Relaxed structures from a DFT study of AlMe2Cl adsorbed on bare Ni(111)

They can include metastable forms and reference structures, such as a clean host or a free molecule. Learned potentials proposed many of the starting structures, and made any amorphous part.

A slab (AlC2ClH6Ni64, net moment 49.3 μB), relaxed in r2SCAN+rVV10 with the first 32 atoms held:
74
Lattice="9.8011 0 0 -4.9006 8.488 0 0 0 27" pbc="T T F"
Ni 0 1.415 5
Ni 2.45 1.415 5
Ni 4.901 1.415 5
Ni 7.351 1.415 5
Ni -1.225 3.537 5
Ni 1.225 3.537 5
Ni 3.675 3.537 5
Ni 6.126 3.537 5
Ni -2.45 5.659 5
Ni 0 5.659 5
Ni 2.45 5.659 5
Ni 4.901 5.659 5
Ni -3.675 7.781 5
Ni -1.225 7.781 5
Ni 1.225 7.781 5
Ni 3.675 7.781 5
Ni 1.225 0.707 7.001
Ni 3.675 0.707 7.001
Ni 6.126 0.707 7.001
Ni 8.576 0.707 7.001
Ni 0 2.829 7.001
Ni 2.45 2.829 7.001
Ni 4.901 2.829 7.001
Ni 7.351 2.829 7.001
Ni -1.225 4.951 7.001
Ni 1.225 4.951 7.001
Ni 3.675 4.951 7.001
Ni 6.126 4.951 7.001
Ni -2.45 7.073 7.001
Ni 0 7.073 7.001
Ni 2.45 7.073 7.001
Ni 4.901 7.073 7.001
Ni -1.199 2.112 9.014
Ni 1.233 2.106 8.994
Ni 3.679 2.108 8.992
Ni 6.137 2.117 8.99
Ni -2.436 4.232 8.959
Ni 0.008 4.239 8.988
Ni 2.461 4.235 8.981
Ni 4.919 4.247 8.988
Ni -3.664 6.38 8.998
Ni -1.217 6.372 8.995
Ni 1.23 6.357 8.993
Ni 3.696 6.357 8.99
Ni -4.886 8.479 8.99
Ni -2.442 8.464 9.03
Ni -0.003 8.474 9.002
Ni 2.464 8.478 8.994
Ni 2.498 1.438 10.95
Ni -2.435 5.617 10.909
Ni 0.01 1.401 11.033
Ni 4.927 1.424 10.967
Ni 7.349 1.408 10.967
Ni -1.21 3.528 10.97
Ni 1.249 3.543 10.967
Ni 3.698 3.538 10.972
Ni 6.149 3.524 10.973
Ni 0.025 5.629 10.974
Ni 2.472 5.639 10.974
Ni 4.924 5.636 10.984
Ni 1.257 7.765 10.969
Ni 3.659 7.752 10.958
Ni -3.705 7.79 11.115
Ni -1.19 7.767 11.101
C 0.558 0.286 12.775
H 0.033 1.306 12.779
Al -2.765 6.546 12.979
H 4.742 8.166 13.34
H 1.408 0.515 13.432
Cl -0.928 7.776 13.471
H 5.204 5.559 14.45
C 6.216 5.93 14.631
H 6.798 5.106 15.052
H -3.632 6.722 15.382

A slab (AlC2ClH6Ni64, net moment 49.5 μB), relaxed in r2SCAN+rVV10 with the first 32 atoms held:
74
Lattice="9.8011 0 0 -4.9006 8.488 0 0 0 27" pbc="T T F"
Ni 0 1.415 5
Ni 2.45 1.415 5
Ni 4.901 1.415 5
Ni 7.351 1.415 5
Ni -1.225 3.537 5
Ni 1.225 3.537 5
Ni 3.675 3.537 5
Ni 6.126 3.537 5
Ni -2.45 5.659 5
Ni 0 5.659 5
Ni 2.45 5.659 5
Ni 4.901 5.659 5
Ni -3.675 7.781 5
Ni -1.225 7.781 5
Ni 1.225 7.781 5
Ni 3.675 7.781 5
Ni 1.225 0.707 7.001
Ni 3.675 0.707 7.001
Ni 6.126 0.707 7.001
Ni 8.576 0.707 7.001
Ni 0 2.829 7.001
Ni 2.45 2.829 7.001
Ni 4.901 2.829 7.001
Ni 7.351 2.829 7.001
Ni -1.225 4.951 7.001
Ni 1.225 4.951 7.001
Ni 3.675 4.951 7.001
Ni 6.126 4.951 7.001
Ni -2.45 7.073 7.001
Ni 0 7.073 7.001
Ni 2.45 7.073 7.001
Ni 4.901 7.073 7.001
Ni -1.215 2.111 8.982
Ni 1.234 2.116 8.982
Ni 3.688 2.112 8.982
Ni 6.141 2.108 8.99
Ni -2.434 4.239 8.983
Ni 4.911 4.246 8.994
Ni 0.017 4.262 9.021
Ni 2.463 4.253 9.009
Ni -3.666 6.361 8.982
Ni -1.205 6.362 8.991
Ni 1.246 6.355 9.034
Ni 3.674 6.352 9
Ni -4.885 8.482 8.955
Ni -2.426 8.467 9.017
Ni 0.013 8.47 8.989
Ni 2.436 8.463 9.01
Ni 3.729 7.794 10.915
Ni 0.021 1.405 10.965
Ni 2.459 1.418 10.968
Ni 4.922 1.437 10.958
Ni 7.381 1.415 10.987
Ni -1.216 3.51 10.974
Ni 1.233 3.499 10.955
Ni 3.716 3.499 10.954
Ni 6.153 3.521 10.978
Ni -2.465 5.627 10.958
Ni 0.002 5.605 11.023
Ni 4.942 5.65 10.974
Ni -3.672 7.777 10.966
Ni -1.254 7.799 11.002
Ni 1.28 7.801 11.047
Ni 2.517 5.611 11.154
Cl -0.09 7.113 12.839
H 2.483 4.324 12.921
Al 2.836 7.259 12.982
C 2.684 5.279 13.43
H 3.643 5.133 13.941
H 1.882 5.366 14.173
H 7.605 0.872 14.425
C 2.996 8.323 14.606
H 4.036 8.335 14.949
H 2.38 7.927 15.417

A slab (AlC2ClH6Ni64, net moment 49.3 μB), relaxed in r2SCAN+rVV10 with the first 32 atoms held:
74
Lattice="9.8011 0 0 -4.9006 8.488 0 0 0 27" pbc="T T F"
Ni 0 1.415 5
Ni 2.45 1.415 5
Ni 4.901 1.415 5
Ni 7.351 1.415 5
Ni -1.225 3.537 5
Ni 1.225 3.537 5
Ni 3.675 3.537 5
Ni 6.126 3.537 5
Ni -2.45 5.659 5
Ni 0 5.659 5
Ni 2.45 5.659 5
Ni 4.901 5.659 5
Ni -3.675 7.781 5
Ni -1.225 7.781 5
Ni 1.225 7.781 5
Ni 3.675 7.781 5
Ni 1.225 0.707 7.001
Ni 3.675 0.707 7.001
Ni 6.126 0.707 7.001
Ni 8.576 0.707 7.001
Ni 0 2.829 7.001
Ni 2.45 2.829 7.001
Ni 4.901 2.829 7.001
Ni 7.351 2.829 7.001
Ni -1.225 4.951 7.001
Ni 1.225 4.951 7.001
Ni 3.675 4.951 7.001
Ni 6.126 4.951 7.001
Ni -2.45 7.073 7.001
Ni 0 7.073 7.001
Ni 2.45 7.073 7.001
Ni 4.901 7.073 7.001
Ni 0.01 0.003 8.995
Ni -1.19 2.119 9.03
Ni 1.23 2.109 9
Ni 3.677 2.105 9.022
Ni 6.136 2.119 8.96
Ni -2.429 4.225 9.004
Ni 0.005 4.225 9.003
Ni 2.459 4.234 8.991
Ni 4.919 4.237 8.987
Ni -3.661 6.377 9.022
Ni -1.217 6.359 8.983
Ni 1.235 6.361 8.995
Ni 3.69 6.373 8.992
Ni -2.444 8.485 8.989
Ni 0.011 8.487 8.984
Ni 2.471 8.479 8.96
Ni 7.331 1.39 10.897
Ni -1.171 7.754 10.948
Ni 2.489 1.424 11.018
Ni 4.923 1.407 10.973
Ni 3.705 3.544 10.98
Ni 6.125 3.518 10.966
Ni 1.267 3.561 10.957
Ni 4.915 5.64 10.979
Ni -2.436 5.656 10.969
Ni 0.031 5.662 10.966
Ni 2.474 5.652 10.978
Ni -3.667 7.746 11.025
Ni 1.244 7.772 10.975
Ni 3.659 7.762 10.968
Ni 0.031 1.379 11.101
Ni -1.201 3.535 11.099
C 1.294 0.744 12.611
H 2.336 1.144 12.811
H -3.546 8.152 12.906
Al 8.143 1.696 12.975
H 0.739 1.198 13.441
Cl -1.163 3.838 13.479
H 3.254 8.106 14.453
C 8.01 0.686 14.634
H 7.01 0.813 15.059
H 8.731 1.017 15.386

A slab (AlC2ClH6Ni64, net moment 49.5 μB), relaxed in r2SCAN+rVV10 with the first 32 atoms held:
74
Lattice="9.8011 0 0 -4.9006 8.488 0 0 0 27" pbc="T T F"
Ni 0 1.415 5
Ni 2.45 1.415 5
Ni 4.901 1.415 5
Ni 7.351 1.415 5
Ni -1.225 3.537 5
Ni 1.225 3.537 5
Ni 3.675 3.537 5
Ni 6.126 3.537 5
Ni -2.45 5.659 5
Ni 0 5.659 5
Ni 2.45 5.659 5
Ni 4.901 5.659 5
Ni -3.675 7.781 5
Ni -1.225 7.781 5
Ni 1.225 7.781 5
Ni 3.675 7.781 5
Ni 1.225 0.707 7.001
Ni 3.675 0.707 7.001
Ni 6.126 0.707 7.001
Ni 8.576 0.707 7.001
Ni 0 2.829 7.001
Ni 2.45 2.829 7.001
Ni 4.901 2.829 7.001
Ni 7.351 2.829 7.001
Ni -1.225 4.951 7.001
Ni 1.225 4.951 7.001
Ni 3.675 4.951 7.001
Ni 6.126 4.951 7.001
Ni -2.45 7.073 7.001
Ni 0 7.073 7.001
Ni 2.45 7.073 7.001
Ni 4.901 7.073 7.001
Ni 0.016 0.003 8.985
Ni -1.208 2.109 8.96
Ni 1.234 2.132 9.014
Ni 3.686 2.113 8.981
Ni 6.141 2.111 8.986
Ni -2.436 4.243 8.962
Ni 2.444 4.233 9.013
Ni 4.914 4.236 8.991
Ni 0.027 4.254 9.04
Ni -3.654 6.357 8.99
Ni -1.206 6.356 8.991
Ni 1.229 6.355 8.996
Ni 3.683 6.358 8.987
Ni -2.421 8.471 9.018
Ni 0.013 8.472 8.992
Ni 2.447 8.472 9.025
Ni -1.245 3.494 10.907
Ni 0.007 1.394 10.973
Ni 2.476 1.39 10.958
Ni 4.927 1.438 10.956
Ni 7.379 1.409 10.976
Ni 3.722 3.526 10.956
Ni 6.145 3.524 10.974
Ni -2.468 5.624 10.958
Ni 0.006 5.608 11.049
Ni 2.518 5.65 10.951
Ni 4.925 5.65 10.977
Ni -3.667 7.77 10.976
Ni -1.24 7.786 11.017
Ni 1.287 7.791 11.017
Ni 3.717 7.771 10.978
Ni 1.273 3.508 11.184
Cl 0.043 7.093 12.83
H 2.586 3.101 12.983
Al -0.312 3.931 12.956
C 1.631 3.435 13.409
H 1.868 4.329 14
H 1.337 2.624 14.089
H -2.183 4.78 14.467
C -1.284 4.181 14.625
H -1.601 3.213 15.025
H -0.671 4.673 15.384

A slab (AlC2ClH6Ni64, net moment 49.3 μB), relaxed in r2SCAN+rVV10 with the first 32 atoms held:
74
Lattice="9.8011 0 0 -4.9006 8.488 0 0 0 27" pbc="T T F"
Ni 0 1.415 5
Ni 2.45 1.415 5
Ni 4.901 1.415 5
Ni 7.351 1.415 5
Ni -1.225 3.537 5
Ni 1.225 3.537 5
Ni 3.675 3.537 5
Ni 6.126 3.537 5
Ni -2.45 5.659 5
Ni 0 5.659 5
Ni 2.45 5.659 5
Ni 4.901 5.659 5
Ni -3.675 7.781 5
Ni -1.225 7.781 5
Ni 1.225 7.781 5
Ni 3.675 7.781 5
Ni 1.225 0.707 7.001
Ni 3.675 0.707 7.001
Ni 6.126 0.707 7.001
Ni 8.576 0.707 7.001
Ni 0 2.829 7.001
Ni 2.45 2.829 7.001
Ni 4.901 2.829 7.001
Ni 7.351 2.829 7.001
Ni -1.225 4.951 7.001
Ni 1.225 4.951 7.001
Ni 3.675 4.951 7.001
Ni 6.126 4.951 7.001
Ni -2.45 7.073 7.001
Ni 0 7.073 7.001
Ni 2.45 7.073 7.001
Ni 4.901 7.073 7.001
Ni 2.472 0.001 9.034
Ni -1.206 2.117 8.993
Ni 1.242 2.113 8.99
Ni 3.682 2.115 8.994
Ni 6.133 2.118 8.996
Ni -2.436 4.235 8.963
Ni 0.024 4.233 9.018
Ni 2.465 4.234 8.992
Ni 4.903 4.239 9.028
Ni -3.66 6.362 8.962
Ni -1.216 6.369 8.998
Ni 1.233 6.356 8.992
Ni 3.699 6.355 8.991
Ni -4.885 8.484 8.969
Ni -0.003 8.476 9.007
Ni 2.465 8.477 8.998
Ni -2.439 5.619 10.933
Ni -3.686 7.768 10.944
Ni -0.013 1.387 10.958
Ni 2.459 1.412 11.02
Ni 4.957 1.403 10.958
Ni 7.373 1.406 10.984
Ni -1.214 3.526 10.973
Ni 1.236 3.532 11.028
Ni 3.708 3.535 11.029
Ni 6.161 3.522 10.98
Ni 0.025 5.638 10.974
Ni 2.478 5.683 10.96
Ni 4.936 5.659 10.993
Ni 1.262 7.768 10.974
Ni 3.695 7.776 10.98
Ni -1.205 7.767 11.116
C 2.471 2.834 12.575
H 2.473 1.826 13.031
H 1.59 3.362 12.999
H 3.362 3.355 12.989
Al -3.025 6.681 12.952
Cl -1.077 7.741 13.486
H 4.944 5.708 14.437
C 5.881 6.236 14.622
H 5.654 7.146 15.185
H 6.516 5.606 15.251

A slab (AlC2ClH6Ni64, net moment 49.3 μB), relaxed in r2SCAN+rVV10 with the first 32 atoms held:
74
Lattice="9.8011 0 0 -4.9006 8.488 0 0 0 27" pbc="T T F"
Ni 0 1.415 5
Ni 2.45 1.415 5
Ni 4.901 1.415 5
Ni 7.351 1.415 5
Ni -1.225 3.537 5
Ni 1.225 3.537 5
Ni 3.675 3.537 5
Ni 6.126 3.537 5
Ni -2.45 5.659 5
Ni 0 5.659 5
Ni 2.45 5.659 5
Ni 4.901 5.659 5
Ni -3.675 7.781 5
Ni -1.225 7.781 5
Ni 1.225 7.781 5
Ni 3.675 7.781 5
Ni 1.225 0.707 7.001
Ni 3.675 0.707 7.001
Ni 6.126 0.707 7.001
Ni 8.576 0.707 7.001
Ni 0 2.829 7.001
Ni 2.45 2.829 7.001
Ni 4.901 2.829 7.001
Ni 7.351 2.829 7.001
Ni -1.225 4.951 7.001
Ni 1.225 4.951 7.001
Ni 3.675 4.951 7.001
Ni 6.126 4.951 7.001
Ni -2.45 7.073 7.001
Ni 0 7.073 7.001
Ni 2.45 7.073 7.001
Ni 4.901 7.073 7.001
Ni -1.211 2.11 8.959
Ni 1.233 2.117 8.988
Ni 3.686 2.113 8.98
Ni 6.144 2.125 8.988
Ni 2.455 4.235 8.993
Ni 4.921 4.235 8.99
Ni -2.439 4.258 8.998
Ni 0.008 4.25 8.995
Ni -1.217 6.342 9.03
Ni -3.661 6.357 8.99
Ni 1.222 6.352 9.003
Ni 3.689 6.356 8.994
Ni -4.875 8.478 9.014
Ni -2.443 8.472 8.994
Ni 0.003 8.474 8.992
Ni 2.461 8.483 8.99
Ni -1.21 3.495 10.909
Ni -1.177 7.804 10.95
Ni 0.015 1.406 10.97
Ni 2.474 1.421 10.967
Ni 4.923 1.416 10.972
Ni 7.374 1.402 10.973
Ni 1.25 3.507 10.974
Ni 3.697 3.517 10.974
Ni 6.149 3.514 10.984
Ni 2.482 5.643 10.969
Ni 4.884 5.63 10.958
Ni -3.666 7.767 11.033
Ni 1.252 7.79 10.967
Ni 3.674 7.774 10.967
Ni 0.035 5.645 11.101
Ni -2.479 5.668 11.115
C -3.114 6.654 12.775
H -3.64 7.673 12.779
Al -1.541 4.424 12.979
H 5.971 6.046 13.342
H -2.263 6.884 13.431
Cl 0.298 5.651 13.471
H 6.425 3.442 14.45
C 7.439 3.807 14.63
H 8.017 2.978 15.048
H -2.403 4.597 15.384

A slab (AlC2ClH6Ni64, net moment 49.4 μB), relaxed in r2SCAN+rVV10 with the first 32 atoms held:
74
Lattice="9.8011 0 0 -4.9006 8.488 0 0 0 27" pbc="T T F"
Ni 0 1.42 5
Ni 2.45 1.42 5
Ni 4.9 1.42 5
Ni 7.35 1.42 5
Ni -1.23 3.54 5
Ni 1.23 3.54 5
Ni 3.68 3.54 5
Ni 6.13 3.54 5
Ni -2.45 5.66 5
Ni 0 5.66 5
Ni 2.45 5.66 5
Ni 4.9 5.66 5
Ni -3.68 7.78 5
Ni -1.23 7.78 5
Ni 1.23 7.78 5
Ni 3.68 7.78 5
Ni 1.23 0.71 7
Ni 3.68 0.71 7
Ni 6.13 0.71 7
Ni 8.58 0.71 7
Ni 0 2.83 7
Ni 2.45 2.83 7
Ni 4.9 2.83 7
Ni 7.35 2.83 7
Ni -1.23 4.95 7
Ni 1.23 4.95 7
Ni 3.68 4.95 7
Ni 6.13 4.95 7
Ni -2.45 7.07 7
Ni 0 7.07 7
Ni 2.45 7.07 7
Ni 4.9 7.07 7
Ni -1.213 2.117 8.991
Ni 1.242 2.126 8.989
Ni 3.69 2.134 9.017
Ni 6.135 2.116 8.981
Ni -2.44 4.242 8.987
Ni 0.02 4.238 8.96
Ni 2.464 4.246 8.989
Ni 4.907 4.242 8.99
Ni 6.125 6.348 9.024
Ni -1.216 6.364 8.961
Ni 1.261 6.364 9.039
Ni 3.682 6.352 8.995
Ni -4.889 8.478 8.985
Ni -2.428 8.479 8.982
Ni 0.025 8.469 9.012
Ni 2.452 8.467 9.011
Ni -0.025 5.63 10.907
Ni 3.722 7.809 10.949
Ni 0.026 1.406 10.975
Ni 2.467 1.393 10.974
Ni 4.914 1.413 10.958
Ni 7.388 1.424 10.952
Ni -1.204 3.528 10.973
Ni 1.208 3.507 10.956
Ni 3.695 3.489 11.012
Ni 6.18 3.513 10.957
Ni -2.421 5.653 10.977
Ni 2.432 5.653 11.049
Ni 4.961 5.67 11.016
Ni -3.642 7.787 10.977
Ni -1.22 7.763 10.971
Ni 1.244 7.798 11.179
Cl 3.725 4.958 12.832
H 6.447 0.599 12.967
Al 0.825 6.194 12.965
C 1.356 8.112 13.435
H 2.253 7.889 14.027
H 0.513 8.292 14.114
H 0.617 4.113 14.427
C 0.529 5.187 14.606
H -0.48 5.373 14.985
H 1.239 5.465 15.389

A slab (AlC2ClH6Ni64, net moment 38.3 μB), relaxed in rev-vdW-DF2 with the first 32 atoms held:
74
Lattice="9.8913 0 0 -4.9457 8.5661 0 0 0 27.2484" pbc="T T F"
Ni 0 1.428 5.046
Ni 2.472 1.428 5.046
Ni 4.946 1.428 5.046
Ni 7.419 1.428 5.046
Ni -1.236 3.57 5.046
Ni 1.236 3.57 5.046
Ni 3.709 3.57 5.046
Ni 6.182 3.57 5.046
Ni -2.473 5.711 5.046
Ni 0 5.711 5.046
Ni 2.473 5.711 5.046
Ni 4.946 5.711 5.046
Ni -3.709 7.853 5.046
Ni -1.236 7.853 5.046
Ni 1.236 7.853 5.046
Ni 3.709 7.853 5.046
Ni 1.236 0.714 7.065
Ni 3.709 0.714 7.065
Ni 6.182 0.714 7.065
Ni 8.655 0.714 7.065
Ni 0 2.855 7.065
Ni 2.472 2.855 7.065
Ni 4.946 2.855 7.065
Ni 7.419 2.855 7.065
Ni -1.236 4.997 7.065
Ni 1.236 4.997 7.065
Ni 3.709 4.997 7.065
Ni 6.182 4.997 7.065
Ni -2.473 7.138 7.065
Ni 0 7.138 7.065
Ni 2.473 7.138 7.065
Ni 4.946 7.138 7.065
Ni 0.002 0.001 9.054
Ni 2.492 0.005 9.111
Ni -1.232 2.14 9.071
Ni 1.246 2.136 9.083
Ni 3.713 2.14 9.086
Ni 6.185 2.139 9.075
Ni -2.467 4.272 9.055
Ni 0.015 4.275 9.091
Ni 2.48 4.278 9.085
Ni 4.942 4.277 9.101
Ni -3.703 6.422 9.056
Ni -1.23 6.435 9.087
Ni 1.24 6.42 9.071
Ni 3.722 6.421 9.076
Ni -0.009 8.554 9.099
Ni 2.476 8.562 9.079
Ni -2.471 5.675 11.038
Ni -3.734 7.857 11.044
Ni -0.024 1.408 11.054
Ni 2.471 1.431 11.119
Ni 4.986 1.419 11.054
Ni 7.428 1.425 11.077
Ni -1.239 3.564 11.067
Ni 1.232 3.575 11.128
Ni 3.733 3.58 11.133
Ni 6.203 3.562 11.079
Ni 0.013 5.7 11.063
Ni 2.491 5.741 11.055
Ni 4.97 5.721 11.099
Ni 1.258 7.847 11.071
Ni 3.717 7.854 11.081
Ni -1.23 7.838 11.213
C 2.485 2.868 12.658
Al -3.264 6.664 13.049
H 2.484 1.849 13.114
H 1.595 3.399 13.087
H 3.38 3.392 13.085
Cl -1.294 7.747 13.561
H 4.785 5.725 14.57
C 5.768 6.186 14.743
H 6.399 5.474 15.298
H 5.632 7.081 15.369

A slab (AlC2ClH6Ni64, net moment 38.7 μB), relaxed in vdW-DF2 with the first 32 atoms held:
74
Lattice="10.2343 0 0 -5.1172 8.8632 0 0 0 28.1934" pbc="T T F"
Ni 0 1.478 5.221
Ni 2.558 1.478 5.221
Ni 5.118 1.478 5.221
Ni 7.676 1.478 5.221
Ni -1.279 3.693 5.221
Ni 1.279 3.693 5.221
Ni 3.837 3.693 5.221
Ni 6.397 3.693 5.221
Ni -2.558 5.909 5.221
Ni 0 5.909 5.221
Ni 2.558 5.909 5.221
Ni 5.118 5.909 5.221
Ni -3.837 8.125 5.221
Ni -1.279 8.125 5.221
Ni 1.279 8.125 5.221
Ni 3.837 8.125 5.221
Ni 1.279 0.738 7.31
Ni 3.837 0.738 7.31
Ni 6.397 0.738 7.31
Ni 8.955 0.738 7.31
Ni 0 2.954 7.31
Ni 2.558 2.954 7.31
Ni 5.118 2.954 7.31
Ni 7.676 2.954 7.31
Ni -1.279 5.17 7.31
Ni 1.279 5.17 7.31
Ni 3.837 5.17 7.31
Ni 6.397 5.17 7.31
Ni -2.558 7.386 7.31
Ni 0 7.386 7.31
Ni 2.558 7.386 7.31
Ni 5.118 7.386 7.31
Ni 0.005 0 9.371
Ni 2.57 0.011 9.44
Ni -1.277 2.218 9.383
Ni 1.285 2.212 9.393
Ni 3.838 2.215 9.398
Ni 6.398 2.217 9.382
Ni -2.554 4.429 9.373
Ni 0.016 4.422 9.411
Ni 2.562 4.428 9.398
Ni 5.104 4.424 9.421
Ni -3.832 6.648 9.374
Ni 1.276 6.646 9.381
Ni 3.848 6.645 9.384
Ni -1.28 6.658 9.407
Ni -0.014 8.853 9.41
Ni 2.561 8.861 9.388
Ni -0.031 1.456 11.43
Ni 5.162 1.472 11.425
Ni 0.008 5.898 11.441
Ni 2.569 5.949 11.429
Ni 1.299 8.124 11.449
Ni 2.548 1.494 11.5
Ni 7.681 1.479 11.459
Ni -1.288 3.696 11.45
Ni 1.273 3.701 11.516
Ni 3.845 3.703 11.522
Ni 6.411 3.686 11.455
Ni -2.573 5.881 11.46
Ni 5.13 5.918 11.471
Ni -3.87 8.119 11.462
Ni 3.839 8.132 11.458
Ni -1.265 8.125 11.592
C 2.579 2.975 13.198
Al -3.27 6.958 13.52
H 2.582 1.96 13.617
H 1.695 3.491 13.604
H 3.461 3.49 13.609
Cl -1.37 8.062 14.151
H 5.052 5.897 14.888
C 5.998 6.382 15.14
H 6.61 5.677 15.71
H 5.788 7.242 15.783
